Relaxed point defects in Cu2HgSiSe3S (Cm)

Each is one defect in a periodic cell, named by the atoms that it adds and removes. Nearby atoms may have rearranged, and its site needn't be the most stable one. Unless it was free, the lattice is the bulk crystal's, which may come from another functional.

One S vacancy (Cu12Hg6S5Se18Si6, charge +2), relaxed in r2SCAN:
47
Lattice="3.9569 -8.0505 -5.3687 4.0688 -8.0505 5.3527 -8.0257 -8.0505 0.016" pbc="T T T"
S -0.307 -12.128 -4.131
Hg 1.926 -12.092 -2.853
Si -1.989 -12.045 -2.786
Hg -1.576 -16.035 -2.462
Si 1.138 -8.041 -2.036
Se 2.237 -6.176 -1.477
Se -2.081 -18.36 -1.403
Se 2.041 -14.313 -1.354
Se -1.962 -10.252 -1.363
Se 2.042 -17.848 -1.285
Se -2.045 -13.8 -1.275
Se 5.985 -13.829 -1.288
Se 2.213 -9.902 -1.34
Se -1.97 -5.841 -1.343
Se -5.896 -9.693 -1.211
Cu 0.124 -21.652 -0.474
Cu 0.146 -2.578 -0.505
Cu 0.183 -6.423 -0.284
Cu 0.125 -9.912 -0.18
Cu -0.068 -18.022 -0.076
Cu 0.012 -14.166 -0.051
Cu 3.991 -18.247 0.088
Cu -4.01 -13.999 0.118
Cu 3.947 -14.049 0.094
Cu -3.906 -10.205 0.053
Cu 4.11 -10.194 0.139
Cu -3.937 -5.951 0.053
S -0.339 -16.105 1.112
Se 0.269 -12.057 1.127
Se 0.253 -4.266 1.112
Se 0.21 -20.068 1.234
Se -3.788 -16.114 1.23
S 3.751 -12.123 1.222
Se -3.617 -8.076 1.155
S -0.128 -8.117 1.243
Se 4.236 -16.143 1.265
S -4.227 -12.081 1.252
Hg 1.767 -16.067 2.482
Si -5.956 -12.116 2.533
Si -1.945 -16.038 2.568
Si 2.05 -12.082 2.57
Hg -1.957 -11.975 2.6
Hg 5.892 -11.819 2.59
Si -1.824 -8.048 2.58
Hg 2.022 -8.03 2.721
Se -1.816 -14.266 4.006
Se 2.037 -10.327 4.052

One S vacancy (Cu12Hg6S5Se18Si6, charge -2), relaxed in r2SCAN:
47
Lattice="3.9569 -8.0505 -5.3687 4.0688 -8.0505 5.3527 -8.0257 -8.0505 0.016" pbc="T T T"
Hg -3.216 -16.097 -4.116
S -0.274 -12.1 -4.085
Si 2.22 -8.034 -2.82
Si -1.95 -12.143 -2.681
Hg 1.994 -4.142 -2.674
Hg 1.917 -11.963 -2.619
Se -1.99 -18.189 -1.471
Se -2.02 -14.007 -1.433
Se -5.813 -9.849 -1.384
Se 2.075 -17.857 -1.253
Se 2.071 -14.302 -1.306
Se 6.065 -13.839 -1.269
Se -1.975 -10.318 -1.265
Se -1.988 -5.825 -1.26
Se 2.006 -9.78 -1.192
Se 1.976 -6.306 -1.211
Cu 0.199 -21.917 -0.273
Cu 0.213 -2.257 -0.253
Cu -0.049 -18.028 -0.059
Cu -0.037 -14.208 -0.094
Cu 4.092 -10.212 -0.06
Cu -3.979 -13.975 -0.007
Cu 4.054 -18.205 0.099
Cu 4.023 -14.007 0.095
Cu -0.005 -9.962 0.101
Cu -0.029 -6.18 0.091
Cu -3.919 -10.088 0.192
Cu -3.987 -6.014 0.154
Se 0.306 -20.093 1.223
Se -3.731 -16.13 1.192
S -0.22 -16.116 1.159
S -4.244 -12.096 1.247
Se 0.336 -12.126 1.194
Se 4.286 -16.108 1.259
S 3.831 -12.073 1.267
S -0.201 -8.073 1.298
Se 0.27 -4.066 1.273
Se -3.848 -8.045 1.442
Si -1.878 -16.097 2.522
Hg 1.997 -16.128 2.572
Si 2.138 -12.104 2.615
Hg -1.995 -11.925 2.556
Si -1.935 -8.032 2.608
Si -5.893 -12.008 2.667
Hg 2.047 -8.02 2.654
Se -1.775 -14.266 3.902
Se 2.126 -10.312 4.077

One S vacancy (Cu12Hg6S5Se18Si6, charge -1, atomic moments summing to 0.6 μB), relaxed in r2SCAN:
47
Lattice="3.9569 -8.0505 -5.3687 4.0688 -8.0505 5.3527 -8.0257 -8.0505 0.016" pbc="T T T"
Hg -3.754 -16.089 -4.164
S -0.261 -12.087 -4.085
Si -1.941 -12.15 -2.689
Hg 1.935 -12.027 -2.659
Si 2.086 -8.057 -2.653
Hg 1.997 -4.064 -2.687
Se -1.98 -18.155 -1.512
Se -2 -14.037 -1.479
Se 2.092 -17.858 -1.253
Se 2.093 -14.321 -1.288
Se 6.063 -13.815 -1.295
Se -1.967 -10.32 -1.276
Se -5.791 -9.814 -1.329
Se -1.96 -5.829 -1.267
Se 2.035 -9.841 -1.164
Se 2.004 -6.265 -1.207
Cu 0.191 -21.865 -0.305
Cu 0.196 -2.281 -0.335
Cu -0.048 -18.022 -0.085
Cu -0.04 -14.235 -0.113
Cu -3.92 -13.978 -0.022
Cu 4.159 -10.209 -0.04
Cu 4.06 -18.202 0.1
Cu 4.05 -14.002 0.098
Cu -0.016 -9.995 0.109
Cu -0.016 -6.171 0.103
Cu -3.893 -10.094 0.212
Cu -3.942 -5.999 0.168
Se 0.302 -20.072 1.226
Se -3.696 -16.12 1.193
S -0.197 -16.127 1.17
S -4.214 -12.109 1.245
Se 0.324 -12.149 1.181
Se 0.28 -4.05 1.241
Se 4.333 -16.107 1.271
S 3.847 -12.076 1.264
S -0.189 -8.083 1.297
Se -3.823 -8.037 1.434
Si -1.854 -16.089 2.538
Hg 1.973 -16.13 2.641
Si 2.137 -12.109 2.595
Si -5.88 -11.987 2.647
Hg -1.983 -11.957 2.601
Si -1.921 -8.037 2.605
Hg 2.071 -8.001 2.627
Se -1.757 -14.286 3.965
Se 2.104 -10.312 4.042

One Se vacancy (Cu12Hg6S6Se17Si6, charge +2), loosely relaxed in r2SCAN:
47
Lattice="3.9569 -8.0505 -5.3687 4.0688 -8.0505 5.3527 -8.0257 -8.0505 0.016" pbc="T T T"
S 3.617 -8.088 -4.206
S -0.224 -12.072 -4.095
Si -1.953 -12.062 -2.807
Hg 2.061 -11.899 -2.807
Si 1.956 -8.036 -2.808
Hg -2.513 -16.063 -2.531
Se -1.911 -18.336 -1.388
Se 1.97 -14.253 -1.379
Se 2.025 -6.256 -1.371
Se 1.99 -17.915 -1.302
Se -1.895 -13.863 -1.339
Se 5.99 -13.83 -1.323
Se -2.02 -10.317 -1.308
Se -6.051 -9.764 -1.258
Se 2.026 -9.774 -1.279
Se -1.97 -5.778 -1.273
Cu -4.143 -10.723 -0.366
Cu -4.129 -5.455 -0.398
Cu -3.967 -14.032 -0.066
Cu 4.083 -10.216 -0.07
Cu -0.069 -22.263 0.015
Cu 4.015 -18.257 -0.01
Cu 3.956 -13.996 0.001
Cu -0.017 -9.98 0.015
Cu 0.053 -6.164 0.025
Cu -0.086 -1.934 -0.017
Cu -0.031 -18.04 0.097
Cu 0.017 -14.225 0.076
Se -3.644 -16.146 1.11
Se 0.318 -12.096 1.136
Se 0.309 -4.038 1.12
Se 0.291 -20.168 1.166
S -0.168 -16.126 1.247
Se 4.209 -16.131 1.162
S 3.819 -12.088 1.204
S -0.197 -8.075 1.216
S -4.187 -12.195 1.254
Si -5.915 -12.088 2.549
Hg -1.986 -20.05 2.647
Si -1.867 -16.094 2.561
Hg -1.922 -12.106 2.552
Si 2.133 -12.071 2.553
Hg 2.265 -7.979 2.631
Hg 2.008 -16.065 2.686
Si -1.401 -8.045 2.918
Se -2.02 -14.337 4.029
Se 2.037 -10.273 3.971

One Se vacancy (Cu12Hg6S6Se17Si6, charge -2), relaxed in r2SCAN:
47
Lattice="3.9569 -8.0505 -5.3687 4.0688 -8.0505 5.3527 -8.0257 -8.0505 0.016" pbc="T T T"
S -0.261 -12.082 -4.002
S 3.797 -8.052 -3.987
Si 2.074 -8.054 -2.777
Si -1.989 -12.158 -2.686
Hg 2.01 -12.107 -2.565
Se -1.965 -18.163 -1.522
Se -1.992 -14.042 -1.466
Se 6.032 -13.824 -1.271
Se -6.148 -9.808 -1.345
Se 2.002 -9.809 -1.253
Se 1.976 -6.276 -1.306
Se 2.066 -17.849 -1.213
Se 2.06 -14.362 -1.241
Se -2.067 -10.321 -1.242
Se -2.046 -5.794 -1.23
Cu -4.22 -10.449 -0.179
Cu -0.054 -14.207 -0.056
Cu -3.952 -14.023 -0.058
Cu 4.123 -10.224 -0.09
Cu -4.193 -5.686 -0.145
Cu -0.058 -18.022 -0.04
Cu -0.026 -22.297 0.104
Cu 4.027 -18.246 0.099
Cu 4.015 -13.996 0.088
Cu -0.045 -9.968 0.082
Cu -0.028 -6.182 0.081
Cu -0.084 -1.874 0.143
Se -3.737 -16.142 1.149
Se 0.298 -20.129 1.19
S -0.226 -16.122 1.227
Se 4.256 -16.124 1.242
S -4.28 -12.161 1.228
Se 0.246 -12.116 1.212
Hg -4.562 -8.036 1.151
Se 0.26 -4.047 1.22
S 3.767 -12.067 1.257
S -0.211 -8.078 1.296
Si -1.933 -16.074 2.535
Si -2.074 -8.051 2.532
Hg -1.965 -20.129 2.619
Si 2.068 -12.053 2.604
Hg -2.085 -11.892 2.632
Hg 2.007 -7.968 2.573
Hg 1.968 -16.098 2.688
Si -5.944 -12.018 2.653
Se -2.059 -14.257 3.93
Se 2.058 -10.277 4.05

One Se vacancy (Cu12Hg6S6Se17Si6, charge -1, atomic moments summing to 0.6 μB), relaxed in r2SCAN:
47
Lattice="3.9569 -8.0505 -5.3687 4.0688 -8.0505 5.3527 -8.0257 -8.0505 0.016" pbc="T T T"
S -0.277 -12.08 -4.008
S 3.763 -8.053 -3.993
Si 2.051 -8.045 -2.779
Si -2.01 -12.167 -2.691
Hg 2.015 -12.04 -2.632
Se -1.995 -18.146 -1.549
Se -2.019 -14.067 -1.5
Se 6.002 -13.815 -1.268
Se -2.057 -10.325 -1.26
Se -6.153 -9.801 -1.3
Se 1.963 -6.279 -1.296
Se -2.039 -5.795 -1.26
Se 2.022 -17.871 -1.228
Se 2.011 -14.319 -1.248
Se 1.991 -9.794 -1.248
Cu -4.201 -10.487 -0.207
Cu -4.184 -5.639 -0.2
Cu -0.118 -14.221 -0.051
Cu -3.957 -14.019 -0.062
Cu 4.113 -10.217 -0.094
Cu -0.121 -18.009 -0.043
Cu -0.081 -22.27 0.143
Cu 4.007 -18.25 0.089
Cu 3.998 -13.994 0.095
Cu -0.049 -9.975 0.077
Cu -0.038 -6.178 0.076
Cu -0.11 -1.876 0.146
Hg -4.08 -8.055 1.1
Se 0.275 -20.099 1.185
Se -3.745 -16.141 1.162
S -0.256 -16.122 1.234
Se 4.23 -16.128 1.244
S -4.269 -12.171 1.243
Se 0.234 -12.126 1.196
Se 0.261 -4.051 1.205
S 3.766 -12.058 1.25
S -0.215 -8.079 1.3
Hg -1.973 -20.133 2.642
Si -1.947 -16.081 2.565
Si 2.063 -12.052 2.588
Hg -2.056 -11.967 2.621
Si -1.919 -8.042 2.648
Hg 2.064 -7.976 2.649
Hg 1.944 -16.111 2.66
Si -5.949 -12.012 2.653
Se -2.083 -14.292 4.008
Se 2.035 -10.283 4.051

One Hg vacancy (Cu12Hg5S6Se18Si6, charge -2), relaxed in r2SCAN:
47
Lattice="3.9569 -8.0505 -5.3687 4.0688 -8.0505 5.3527 -8.0257 -8.0505 0.016" pbc="T T T"
S -0.286 -12.084 -4.132
S 3.808 -8.058 -4.056
Hg 1.959 -12.044 -2.764
Si 2.095 -8.046 -2.844
Si -1.974 -12.14 -2.739
Se -1.994 -18.179 -1.523
Se -2.011 -14.005 -1.499
Se 2.046 -14.33 -1.358
Se 2.005 -6.273 -1.367
Se 2.038 -17.862 -1.336
Se 6.067 -13.824 -1.306
Se -2.018 -10.316 -1.315
Se -5.986 -9.807 -1.288
Se 2.03 -9.807 -1.316
Se -2.005 -5.795 -1.308
Cu -0.079 -18.003 -0.079
Cu -0.068 -14.229 -0.119
Cu -3.96 -13.975 -0.074
Cu 4.11 -10.208 -0.093
Cu 4.018 -18.23 -0.01
Cu 4.017 -13.985 -0.002
Cu -0.016 -9.979 -0.002
Cu 0 -6.161 -0.002
Cu 0.027 -22.284 0.061
Cu -4.009 -10.11 0.114
Cu -4.026 -5.998 0.088
Cu -0.001 -1.873 0.059
Se 0.3 -20.108 1.142
Se -3.72 -16.121 1.15
Se 0.279 -12.13 1.144
S -0.228 -16.115 1.196
Se 4.275 -16.116 1.174
S -4.252 -12.115 1.209
S 3.804 -12.076 1.21
S -0.197 -8.073 1.225
Se 0.294 -4.047 1.174
Se -3.85 -8.047 1.349
Si 2.101 -12.075 2.55
Si -1.949 -8.042 2.514
Hg -1.947 -20.082 2.606
Si -1.909 -16.098 2.56
Hg 1.993 -16.104 2.622
Si -5.915 -12.005 2.629
Hg -2.032 -12.042 2.593
Hg 2.046 -7.987 2.605
Se -1.925 -14.325 4.017
Se 2.096 -10.298 4.008

One Si vacancy (Cu12Hg6S6Se18Si5, charge -4), loosely relaxed in r2SCAN:
47
Lattice="3.9569 -8.0505 -5.3687 4.0688 -8.0505 5.3527 -8.0257 -8.0505 0.016" pbc="T T T"
S 3.759 -8.054 -4.175
S -0.237 -12.171 -4.074
Hg -1.851 -16.049 -3.064
Si -1.948 -12.138 -2.786
Si 2.083 -8.037 -2.82
Hg 1.987 -12.296 -2.391
Se -1.968 -18.323 -1.366
Se 2.016 -14.571 -1.361
Se 6.013 -13.86 -1.356
Se -1.998 -10.33 -1.379
Se 2.098 -9.817 -1.385
Se 2.072 -6.239 -1.397
Se -1.955 -13.89 -1.296
Se -6.006 -9.809 -1.31
Se -1.969 -5.759 -1.324
Se 2.078 -17.689 -1.199
Cu 0.008 -22.267 -0.083
Cu 0.029 -9.933 -0.09
Cu 3.949 -18.33 0.049
Cu 0.072 -18.049 -0.016
Cu 0.137 -14.173 0.014
Cu -3.991 -13.971 0.018
Cu 3.869 -13.985 -0.032
Cu 4.063 -10.142 -0.012
Cu 0.052 -6.18 -0.032
Cu -0.03 -1.933 0.003
Cu -4.008 -10.071 0.056
Cu -4.028 -6.06 0.055
S -0.322 -8.078 1.046
Se 0.276 -20.193 1.178
Se -3.789 -16.096 1.237
S -0.256 -16.132 1.216
Se 4.33 -16.133 1.168
S -4.217 -12.068 1.233
S 3.774 -12.069 1.202
Se 0.241 -12.04 1.197
Se -3.559 -8.074 1.221
Se 0.276 -4.041 1.189
Hg 1.657 -7.986 2.412
Si -1.933 -16.079 2.56
Hg 2.007 -16.061 2.612
Si -5.92 -12.06 2.569
Si 2.07 -12.03 2.55
Hg 6.004 -12.004 2.563
Hg -2.025 -11.759 2.85
Se -1.923 -14.277 3.95
Se 2.052 -10.264 4.001

One Si vacancy (Cu12Hg6S6Se18Si5, charge -3, atomic moments summing to 0.8 μB), loosely relaxed in r2SCAN:
47
Lattice="3.9569 -8.0505 -5.3687 4.0688 -8.0505 5.3527 -8.0257 -8.0505 0.016" pbc="T T T"
S 3.756 -8.06 -4.172
S -0.239 -12.156 -4.089
Hg -1.858 -16.053 -3.075
Si -1.943 -12.118 -2.785
Si 2.087 -8.07 -2.812
Hg 2.015 -12.353 -2.504
Se -1.974 -18.315 -1.364
Se -1.999 -10.318 -1.371
Se 2.089 -9.877 -1.396
Se 2.086 -6.26 -1.399
Se 1.995 -14.574 -1.279
Se -1.981 -13.888 -1.323
Se 6.026 -13.861 -1.346
Se -6.012 -9.801 -1.299
Se -1.973 -5.763 -1.32
Se 2.064 -17.677 -1.177
Cu 0.021 -22.268 -0.066
Cu 0.04 -9.921 -0.084
Cu 3.967 -18.317 0.02
Cu 0.062 -18.045 -0.001
Cu 0.073 -14.166 0.011
Cu -3.991 -13.965 0.027
Cu 3.897 -13.992 -0.019
Cu 4.053 -10.135 -0.007
Cu 0.073 -6.193 -0.049
Cu -0.037 -1.939 0.007
Cu -4.01 -10.068 0.062
Cu -4.035 -6.059 0.056
S -0.317 -8.078 1.064
Se 0.281 -20.177 1.169
Se -3.795 -16.093 1.233
S -0.271 -16.123 1.241
Se 4.328 -16.138 1.184
S -4.219 -12.06 1.238
S 3.781 -12.075 1.194
Se 0.248 -12.043 1.175
Se -3.552 -8.059 1.231
Se 0.285 -4.057 1.178
Hg 1.671 -7.979 2.419
Si 2.08 -12.045 2.548
Hg -2.007 -20.057 2.592
Si -1.953 -16.065 2.576
Hg 1.999 -16.06 2.624
Si -5.917 -12.059 2.586
Hg -2.012 -11.731 2.792
Se -1.928 -14.248 3.949
Se 2.06 -10.264 3.98

One interstitial S atom (Cu12Hg6S7Se18Si6, charge -2), loosely relaxed in r2SCAN:
49
Lattice="3.9569 -8.0505 -5.3687 4.0688 -8.0505 5.3527 -8.0257 -8.0505 0.016" pbc="T T T"
S -0.071 -12.083 -4.161
S 3.594 -8.101 -4.207
Hg -2.057 -15.935 -3.073
Si -1.837 -12.111 -2.92
Si 1.983 -8.055 -2.81
Hg 2.031 -11.971 -2.69
Hg 1.976 -4.108 -2.421
Se -2.042 -18.201 -1.662
Se -1.916 -10.308 -1.456
Se 2.035 -14.283 -1.357
Se -1.929 -13.855 -1.409
Se -2.025 -5.77 -1.35
Se 1.961 -17.795 -1.286
Se 6.073 -13.714 -1.31
Se 2.109 -9.762 -1.269
Se 2.034 -6.323 -1.253
Se -5.987 -9.487 -0.768
Cu 4 -18.244 -0.085
Cu -3.867 -10.256 -0.09
Cu 0.018 -9.918 -0.063
Cu 0.063 -22.352 -0.035
Cu -0.164 -17.931 0.016
Cu 0.009 -14.024 -0.015
Cu 4.042 -14.039 -0.044
Cu -3.911 -13.877 -0.03
Cu -0.057 -6.192 -0.016
Cu -4.063 -5.939 -0.029
Cu -0.152 -2.007 -0.042
Cu 4.181 -10.122 0.154
Se 0.568 -20.254 1.004
S 3.53 -12.163 1.087
Se -3.602 -8.066 1.114
Se 0.251 -4.097 1.119
Se 4.242 -16.126 1.16
Se -3.796 -15.904 1.182
S -0.181 -15.897 1.175
S -4.174 -12.05 1.222
Se 0.075 -11.978 1.194
S -0.176 -8.064 1.237
S -1.923 -18.376 1.474
Si -1.896 -16.42 2.531
Si 1.971 -12.088 2.458
Si -5.919 -12.016 2.475
Hg 1.928 -16.053 2.561
Si -1.875 -8.005 2.573
Hg 2.043 -7.9 2.628
Hg -2.062 -12.097 2.868
Se 2.022 -10.277 3.903
Se -1.927 -14.418 3.953

One interstitial S atom (Cu12Hg6S7Se18Si6, charge -1, atomic moments summing to 0.8 μB), loosely relaxed in r2SCAN:
49
Lattice="3.9569 -8.0505 -5.3687 4.0688 -8.0505 5.3527 -8.0257 -8.0505 0.016" pbc="T T T"
S 3.64 -8.069 -4.217
S -0.09 -12.085 -4.149
Hg -2.034 -15.937 -3.06
Si -1.826 -12.073 -2.88
Si 2.027 -8.045 -2.818
Hg 2.043 -12.012 -2.7
Hg 1.987 -4.078 -2.45
Se -2.014 -18.214 -1.691
Se -1.914 -13.852 -1.42
Se -1.895 -10.283 -1.428
Se 1.95 -17.824 -1.281
Se 2.05 -14.302 -1.341
Se 6.073 -13.715 -1.336
Se 2.097 -9.773 -1.276
Se 2.027 -6.3 -1.285
Se -2.026 -5.753 -1.341
Se -5.986 -9.59 -0.857
Cu 0.057 -22.314 -0.07
Cu -3.922 -13.885 -0.092
Cu -3.858 -10.25 -0.081
Cu 3.98 -18.237 -0.049
Cu 0.011 -14.079 -0.024
Cu 4.065 -14.023 -0.034
Cu 0.028 -9.926 -0.01
Cu -0.052 -6.194 -0.02
Cu -4.069 -5.928 -0.029
Cu -0.152 -1.986 -0.024
Cu -0.113 -18.011 0.131
Cu 4.088 -10.059 0.178
Se 0.524 -20.242 1.073
S 3.526 -12.148 1.087
Se -3.614 -8.058 1.095
Se 0.254 -4.092 1.1
Se 4.276 -16.116 1.164
Se -3.817 -15.879 1.202
S -0.154 -15.944 1.212
S -4.167 -12.076 1.182
Se 0.078 -12.018 1.195
S -0.197 -8.057 1.246
S -1.998 -18.352 1.355
Si -5.908 -12.021 2.442
Si -1.907 -16.39 2.527
Si 1.966 -12.072 2.473
Hg 1.998 -16.023 2.593
Si -1.904 -8.014 2.578
Hg 1.988 -7.918 2.663
Hg -2.072 -12.105 2.826
Se -1.924 -14.417 3.949
Se 2.007 -10.276 3.93

One interstitial Se atom (Cu12Hg6S6Se19Si6, charge -2), loosely relaxed in r2SCAN:
49
Lattice="3.9569 -8.0505 -5.3687 4.0688 -8.0505 5.3527 -8.0257 -8.0505 0.016" pbc="T T T"
S -0.506 -12.105 -4.23
S 3.849 -7.98 -4.022
Hg 2.026 -12.118 -3.225
Si -2.089 -12.125 -2.841
Si 2.056 -8.034 -2.819
Hg -1.99 -8.047 -2.688
Hg -1.97 -16.149 -2.531
Se 2.019 -14.263 -1.565
Se 1.973 -9.918 -1.537
Se -2.062 -5.801 -1.461
Se 2.05 -17.816 -1.415
Se -1.976 -10.359 -1.4
Se -5.93 -9.852 -1.444
Se -2.055 -18.392 -1.265
Se -2.061 -13.83 -1.306
Se 5.964 -13.753 -1.294
Se 2.026 -6.282 -1.333
Cu -0.012 -22.395 -0.176
Cu 0.034 -14.392 -0.199
Cu 0.026 -18.124 -0.108
Cu -3.981 -10.159 -0.057
Cu -0.051 -5.945 -0.124
Cu 3.934 -18.125 0.031
Cu 3.861 -13.928 -0.028
Cu -4.031 -5.945 -0.047
Cu 0.177 -1.765 0.015
Cu -4.064 -13.911 0.055
Cu 0.058 -10.027 0.068
Cu 3.609 -10.051 0.222
S -0.631 -7.916 0.786
Se 0.288 -12.341 1.008
Se 0.176 -20.232 1.106
S -0.063 -16.215 1.127
Se -3.583 -16.041 1.071
Se 4.331 -16.01 1.105
Se 0.626 -3.976 1.134
S 3.696 -12.074 1.221
Se -3.93 -8.058 1.153
S -4.043 -12.028 1.269
Se 1.417 -9.616 2.124
Si -1.779 -16.11 2.412
Si -1.986 -8.014 2.374
Hg 5.917 -12.131 2.463
Hg -1.787 -11.993 2.536
Si -5.72 -12.051 2.622
Si 1.989 -11.799 2.632
Hg 3 -8.203 3.548
Se -1.897 -14.348 3.905
Se 2.173 -10.899 4.924

One interstitial Se atom (Cu12Hg6S6Se19Si6, charge -1, atomic moments summing to 0.8 μB), loosely relaxed in r2SCAN:
49
Lattice="3.9569 -8.0505 -5.3687 4.0688 -8.0505 5.3527 -8.0257 -8.0505 0.016" pbc="T T T"
S -0.345 -12.133 -4.164
S 3.822 -7.953 -4.019
Hg 1.998 -12.02 -2.907
Si -2.007 -12.139 -2.814
Si 2.04 -8.006 -2.809
Hg -1.977 -16.136 -2.609
Se 2.002 -14.33 -1.512
Se -2.096 -5.711 -1.47
Se 2.083 -17.848 -1.423
Se -1.964 -10.335 -1.4
Se -5.888 -9.854 -1.409
Se 2.042 -9.817 -1.401
Se 1.977 -6.236 -1.357
Se -1.958 -18.388 -1.283
Se -2.093 -13.862 -1.296
Se 5.957 -13.802 -1.251
Cu 0.017 -22.378 -0.173
Cu -0.022 -14.454 -0.208
Cu 0.109 -18.136 -0.081
Cu -0.092 -5.866 -0.148
Cu 3.991 -18.189 0.043
Cu 3.851 -13.967 0.014
Cu -3.949 -10.216 -0.021
Cu 4 -10.151 -0.021
Cu -4.046 -5.958 -0.045
Cu 0.234 -1.676 0.002
Cu -4.116 -13.996 0.054
Cu 0.009 -10.033 0.052
S -0.619 -7.851 0.761
Se 0.247 -12.393 0.942
Se 0.269 -20.223 1.119
S -0.086 -16.239 1.145
Se -3.632 -16.108 1.145
Se 4.298 -16.066 1.142
Se -3.902 -8.087 1.136
S 3.703 -12.049 1.179
Se 0.446 -3.934 1.207
S -4.154 -12.096 1.258
Se 1.161 -9.653 2.12
Si -1.967 -8.025 2.373
Si -1.779 -16.118 2.451
Hg 5.941 -12.081 2.452
Hg -1.834 -11.997 2.486
Si 1.96 -11.776 2.519
Si -5.812 -12.101 2.628
Hg 2.05 -16.033 2.685
Hg 2.9 -8.204 3.436
Se -1.9 -14.329 3.898
Se 2.274 -10.744 4.721

One interstitial Cu atom (Cu13Hg6S6Se18Si6, charge +1), loosely relaxed in r2SCAN:
49
Lattice="3.9569 -8.0505 -5.3687 4.0688 -8.0505 5.3527 -8.0257 -8.0505 0.016" pbc="T T T"
S -0.29 -12.072 -4.17
S 3.705 -8.044 -4.136
Si -1.956 -12.054 -2.779
Hg 1.906 -11.993 -2.756
Si 2.018 -8.054 -2.78
Hg -2.125 -16.019 -2.729
Hg -1.989 -8.075 -2.702
Se 1.969 -17.859 -1.369
Se 1.967 -14.287 -1.37
Se -1.984 -18.305 -1.345
Se -1.991 -13.82 -1.291
Se -1.978 -10.315 -1.286
Se -5.991 -9.836 -1.327
Se 1.995 -9.808 -1.27
Se 2.017 -6.269 -1.348
Se -1.982 -5.849 -1.276
Se 5.992 -13.736 -1.246
Cu 4.001 -18.224 -0.099
Cu -0.004 -22.254 -0.001
Cu -0.011 -14.216 -0.003
Cu -4.036 -14.001 0.005
Cu 3.928 -14.038 -0.002
Cu 4.01 -10.264 -0.047
Cu -4.024 -10.195 0.002
Cu 0.046 -6.096 0.01
Cu -4.044 -5.934 0.012
Cu 0.065 -1.864 0.044
Cu -0.048 -18.025 0.065
Cu -0.007 -9.981 0.155
Se -3.587 -16.17 1.07
Se 4.287 -16.142 1.142
Se 0.297 -20.141 1.172
S -0.133 -16.105 1.241
S -4.268 -12.104 1.213
Se 0.268 -12.122 1.224
S 3.79 -12.139 1.21
Se -3.86 -8.065 1.159
S -0.344 -8.008 1.215
Se 0.253 -4.004 1.188
Si -2.052 -7.991 2.539
Si -1.826 -16.108 2.564
Si 2.123 -12.164 2.575
Hg -2.081 -12.097 2.605
Hg 6.04 -12.061 2.572
Si -5.94 -12.017 2.578
Hg 2.521 -7.743 2.685
Cu 0.435 -9.304 2.829
Se -1.949 -14.339 4.016
Se 2.146 -10.367 4.024

One interstitial Hg atom (Cu12Hg7S6Se18Si6, charge +2), loosely relaxed in r2SCAN:
49
Lattice="3.9569 -8.0505 -5.3687 4.0688 -8.0505 5.3527 -8.0257 -8.0505 0.016" pbc="T T T"
S -0.302 -12.146 -4.159
S 3.689 -8.04 -4.186
Hg -2.183 -15.972 -2.767
Si -1.978 -12.11 -2.791
Hg 1.897 -12.026 -2.787
Si 2.021 -8.068 -2.804
Hg -1.946 -8.176 -2.747
Se 1.937 -14.317 -1.415
Se 2.006 -6.298 -1.35
Se -2.019 -18.23 -1.344
Se 2.006 -17.871 -1.348
Se -2.008 -13.844 -1.271
Se -2.012 -10.373 -1.307
Se -5.964 -9.884 -1.348
Se 2.003 -9.838 -1.311
Se -2.022 -5.961 -1.3
Se 5.862 -13.596 -1.159
Cu -0.008 -22.267 -0.095
Cu 4.014 -18.309 -0.052
Cu 3.971 -10.344 -0.056
Cu -0.02 -18.041 -0.009
Cu -0.011 -14.251 -0.02
Cu -4.057 -14.024 0.028
Cu -4.029 -10.255 0.01
Cu -0.017 -10.057 0.022
Cu -4.066 -5.989 0.013
Cu 0.016 -6.043 -0.041
Cu 0.086 -1.86 0.004
Cu 3.796 -14.104 0.053
Se -3.524 -16.258 1.047
S -0.527 -7.98 1.02
Se 0.3 -20.164 1.13
Se 4.305 -16.198 1.103
S -0.071 -16.145 1.211
Se 0.271 -12.161 1.202
S 3.786 -12.197 1.237
Se -3.916 -8.122 1.151
Se 0.243 -3.987 1.175
S -4.279 -12.132 1.258
Hg 1.021 -9.135 2.431
Si -1.736 -16.171 2.54
Si -2.124 -8.042 2.536
Hg -1.945 -20.159 2.568
Si 2.109 -12.285 2.576
Hg -2.044 -12.051 2.615
Si -5.977 -11.938 2.591
Hg 3.083 -7.14 2.753
Se -1.927 -14.366 3.962
Se 2.178 -10.536 4.107

One interstitial Hg atom (Cu12Hg7S6Se18Si6, charge +1, atomic moments summing to 0.7 μB), loosely relaxed in r2SCAN:
49
Lattice="3.9569 -8.0505 -5.3687 4.0688 -8.0505 5.3527 -8.0257 -8.0505 0.016" pbc="T T T"
S -0.332 -12.121 -4.157
S 3.702 -8.053 -4.173
Hg 1.93 -12.119 -2.889
Si -1.996 -12.117 -2.784
Si 2.018 -8.054 -2.821
Si -2.017 -19.993 -2.725
Hg -2.173 -16.026 -2.723
Hg -1.919 -8.135 -2.703
Se 1.958 -14.333 -1.422
Se 1.966 -9.89 -1.416
Se -2.087 -18.248 -1.27
Se 1.986 -17.87 -1.329
Se -2.02 -13.842 -1.262
Se -2.081 -10.371 -1.316
Se -6.001 -9.862 -1.344
Se 2.008 -6.302 -1.338
Se -2.009 -5.951 -1.262
Se 5.899 -13.572 -1.096
Cu 0.022 -22.302 -0.094
Cu -0.086 -10.135 -0.054
Cu 3.958 -18.272 -0.021
Cu -0.04 -18.058 -0.005
Cu -0.001 -14.304 -0.043
Cu -4.073 -13.928 0.03
Cu 0.036 -6.1 0.019
Cu -4.052 -5.979 0.027
Cu 0.013 -1.877 -0.022
Cu 3.806 -14.045 0.052
Cu -4.083 -10.2 0.054
Cu 3.833 -10.206 0.095
Se -3.414 -16.112 1.026
S -0.577 -8.038 1.005
Se 0.282 -20.187 1.142
Se 4.298 -16.152 1.104
S -0.029 -16.167 1.234
Se 0.258 -12.219 1.202
Se -3.933 -8.091 1.205
Se 0.297 -4.006 1.164
S 3.734 -12.156 1.277
S -4.275 -12.08 1.307
Hg 1.603 -9.332 1.759
Si -2.064 -8.072 2.521
Si -1.703 -16.141 2.553
Hg 6.054 -12.096 2.558
Hg -2.012 -12.02 2.619
Si 2.065 -12.233 2.668
Hg 2.961 -7.233 2.793
Se -1.906 -14.344 3.972
Se 2.068 -10.516 4.179
